Relaxed structures: Fm-3m Au(100) on Fm-3m NaCl(100)

9 cells of Au(100) on 5 of NaCl(100), with [01-1] along [01-3]; the film is strained by +0.6% and +0.6% in the plane and −1.1% along its normal. The learned potential PET-MAD placed the film on the substrate, for up to three pairs of terminations. DFT then relaxed up to 6 Å on each side of the interface, with the rest of the substrate held and the rest of the film rigid, and the same atoms of each slab alone.

The interface (Au54Cl35Na35), relaxed in r2SCAN+rVV10:
124
Lattice="3.9255 7.8509 0 -7.8509 3.9255 0 0 0 43.2" pbc="T T F"
Cl -1.96 1.96 6.717
Cl -5.885 5.886 6.717
Cl -1.96 5.886 6.717
Cl 1.966 5.886 6.717
Cl -1.96 9.811 6.717
Na -7.848 3.925 6.824
Na -3.922 3.925 6.824
Na 0.003 3.924 6.824
Na -3.922 7.85 6.824
Na 0.003 7.85 6.824
Na -1.952 1.968 9.531
Na -5.877 5.893 9.531
Na -1.952 5.893 9.531
Na 1.974 5.893 9.531
Na -1.952 9.819 9.531
Cl -7.848 3.925 9.562
Cl -3.923 3.925 9.562
Cl 0.002 3.925 9.562
Cl -3.923 7.85 9.562
Cl 0.003 7.85 9.562
Na 0 0 12.33
Cl -1.963 1.963 12.33
Na -3.926 3.925 12.33
Na 0 3.925 12.33
Cl -5.888 5.888 12.33
Cl -1.963 5.888 12.33
Cl 1.963 5.888 12.33
Na -3.925 7.851 12.33
Na 0 7.851 12.33
Cl -1.963 9.814 12.33
Cl 0 0 15.105
Na -1.963 1.963 15.105
Cl -3.926 3.925 15.105
Cl 0 3.925 15.105
Na -5.888 5.888 15.105
Na -1.963 5.888 15.105
Na 1.963 5.888 15.105
Cl -3.925 7.851 15.105
Cl 0 7.851 15.105
Na -1.963 9.814 15.105
Na 0 0 17.881
Cl -1.963 1.963 17.881
Na -3.926 3.925 17.881
Na 0 3.925 17.881
Cl -5.888 5.888 17.881
Cl -1.963 5.888 17.881
Cl 1.963 5.888 17.881
Na -3.925 7.851 17.881
Na 0 7.851 17.881
Cl -1.963 9.814 17.881
Na -1.959 1.966 20.665
Cl -3.925 3.919 20.668
Cl 0.003 3.929 20.669
Na -5.886 5.886 20.661
Na -1.962 5.882 20.665
Na 1.971 5.885 20.665
Cl -3.918 7.848 20.669
Cl 0.003 7.85 20.654
Cl 3.923 7.851 20.669
Na -1.966 9.814 20.665
Cl -5.886 5.886 23.412
Na 0.004 7.848 23.405
Cl -1.977 1.975 23.461
Na -7.831 3.924 23.467
Na -3.92 3.942 23.462
Na 0.006 3.908 23.465
Cl -1.941 5.875 23.459
Cl 1.98 5.904 23.457
Na -3.939 7.849 23.466
Cl -1.969 9.793 23.461
Au 0.081 1.306 26.41
Au -2.572 2.614 26.351
Au -5.168 3.943 26.413
Au 1.372 3.909 26.407
Au -1.222 5.238 26.356
Au -3.879 6.543 26.41
Au 2.678 6.563 26.357
Au -2.549 9.14 26.351
Au 0.065 7.849 26.45
Au -0.608 3.277 28.339
Au -3.187 4.573 28.341
Au -4.508 8.524 28.34
Au -3.213 11.103 28.341
Au -5.825 5.89 28.382
Au 0.725 5.878 28.356
Au -1.909 7.192 28.354
Au 2.036 8.512 28.355
Au -0.595 9.823 28.354
Au 0.062 1.31 30.359
Au -2.553 2.616 30.36
Au -5.171 3.924 30.359
Au 1.374 3.928 30.36
Au -1.244 5.236 30.36
Au -3.859 6.542 30.359
Au 2.68 6.543 30.36
Au 0.064 7.851 30.357
Au -2.551 9.159 30.36
Au -0.59 3.271 32.364
Au -3.207 4.579 32.364
Au -5.824 5.888 32.364
Au 0.718 5.888 32.364
Au -1.899 7.196 32.364
Au -4.516 8.505 32.364
Au 2.027 8.505 32.364
Au -0.59 9.813 32.364
Au -3.207 11.122 32.364
Au 0.059 1.3 34.406
Au -2.558 2.609 34.406
Au -5.175 3.917 34.406
Au 1.367 3.917 34.406
Au -1.25 5.226 34.406
Au -3.867 6.534 34.406
Au 2.676 6.534 34.406
Au 0.059 7.843 34.406
Au -2.558 9.151 34.406
Au -0.594 3.263 36.417
Au -3.211 4.572 36.417
Au -5.828 5.88 36.417
Au 0.714 5.88 36.417
Au -1.902 7.189 36.417
Au -4.519 8.497 36.417
Au 2.023 8.497 36.417
Au -0.594 9.806 36.417
Au -3.211 11.114 36.417

The strained slab of Fm-3m Au(100) alone (Au54), relaxed in r2SCAN+rVV10:
54
Lattice="3.9255 7.8509 0 -7.8509 3.9255 0 0 0 24" pbc="T T F"
Au 0.068 1.306 7.034
Au -2.549 2.615 7.034
Au -5.167 3.924 7.034
Au 1.377 3.924 7.034
Au -1.241 5.233 7.034
Au -3.858 6.541 7.034
Au 2.685 6.541 7.034
Au 0.068 7.848 7.034
Au -2.549 9.157 7.034
Au -0.587 3.27 8.994
Au -3.204 4.578 8.994
Au -5.821 5.887 8.995
Au 0.722 5.887 8.995
Au -1.895 7.195 8.995
Au -4.512 8.504 8.995
Au 2.03 8.504 8.995
Au -0.587 9.812 8.995
Au -3.204 11.12 8.995
Au 0.067 1.308 11.003
Au -2.55 2.617 11.003
Au -5.167 3.925 11.003
Au 1.375 3.925 11.004
Au -1.242 5.233 11.003
Au -3.859 6.542 11.003
Au 2.684 6.542 11.004
Au 0.067 7.85 11.003
Au -2.55 9.159 11.004
Au -0.588 3.271 13.014
Au -3.205 4.579 13.014
Au -5.822 5.888 13.014
Au 0.72 5.888 13.014
Au -1.897 7.196 13.014
Au -4.514 8.505 13.014
Au 2.029 8.505 13.014
Au -0.588 9.813 13.014
Au -3.205 11.122 13.014
Au 0.061 1.3 15.056
Au -2.556 2.609 15.056
Au -5.173 3.917 15.056
Au 1.37 3.917 15.056
Au -1.247 5.226 15.056
Au -3.864 6.534 15.056
Au 2.678 6.534 15.056
Au 0.061 7.843 15.056
Au -2.556 9.151 15.056
Au -0.592 3.263 17.068
Au -3.209 4.572 17.068
Au -5.826 5.88 17.068
Au 0.717 5.88 17.068
Au -1.9 7.189 17.068
Au -4.517 8.497 17.068
Au 2.025 8.497 17.068
Au -0.592 9.806 17.068
Au -3.209 11.114 17.068
